Relaxed crystal structures

Hg2P2Se6 (C2/c), relaxed in r2SCAN+D4:
{"group": "C2/c", "cell": {"a": 6.592, "b": 11.465, "c": 13.803, "beta": 98.31}, "sites": [["Hg", "8f", 0.1752, 0.0927, 0.4382], ["P", "8f", 0.2056, 0.2334, 0.9174], ["Se", "8f", 0.1206, 0.419, 0.1217], ["Se", "8f", 0.1271, 0.1992, 0.6111], ["Se", "8f", 0.2146, 0.1112, 0.1577]]}

HgSe (P3121), relaxed in r2SCAN+D4:
{"group": "P3_121", "cell": {"a": 4.341, "c": 9.832}, "sites": [["Hg", "3a", 0.7068, 0, "1/3"], ["Se", "3b", 0.5055, 0, "5/6"]]}

HgSe (Pnma), relaxed in r2SCAN+D4:
{"group": "Pnma", "cell": {"a": 7.452, "b": 6.644, "c": 4.48}, "sites": [["Hg", "4c", 0.1067, 0.25, 0.2416], ["Se", "4c", 0.3517, 0.25, 0.6205]]}

Hg4SeS3 (Pm), relaxed in r2SCAN+D4:
{"group": "Pm", "cell": {"a": 7.279, "b": 6.503, "c": 4.341, "beta": 90.02}, "sites": [["Hg", "1a", 0.107, 0, 0.24], ["Hg", "1a", 0.6187, 0, 0.2594], ["Se", "1a", 0.3574, 0, 0.6261], ["S", "1a", 0.8572, 0, 0.8881], ["Hg", "1b", 0.8994, 0.5, 0.7609], ["Hg", "1b", 0.3991, 0.5, 0.7462], ["S", "1b", 0.6543, 0.5, 0.4026], ["S", "1b", 0.1524, 0.5, 0.1053]]}

Hg3SeS2 (C2), relaxed in r2SCAN+D4:
{"group": "C2", "cell": {"a": 7.387, "b": 4.244, "c": 9.655, "beta": 90.42}, "sites": [["Hg", "2a", 0, 0, 0], ["Hg", "4c", 0.14, 0.4056, 0.3279], ["Se", "2b", 0, 0.7705, 0.5], ["S", "4c", 0.2407, 0.0216, 0.164]]}

HgSe (C2/c), relaxed in r2SCAN+D4:
{"group": "C2/c", "cell": {"a": 7.385, "b": 4.433, "c": 7.474, "beta": 115.42}, "sites": [["Hg", "4a", 0, 0, 0], ["Se", "4e", 0, 0.374, 0.25]]}
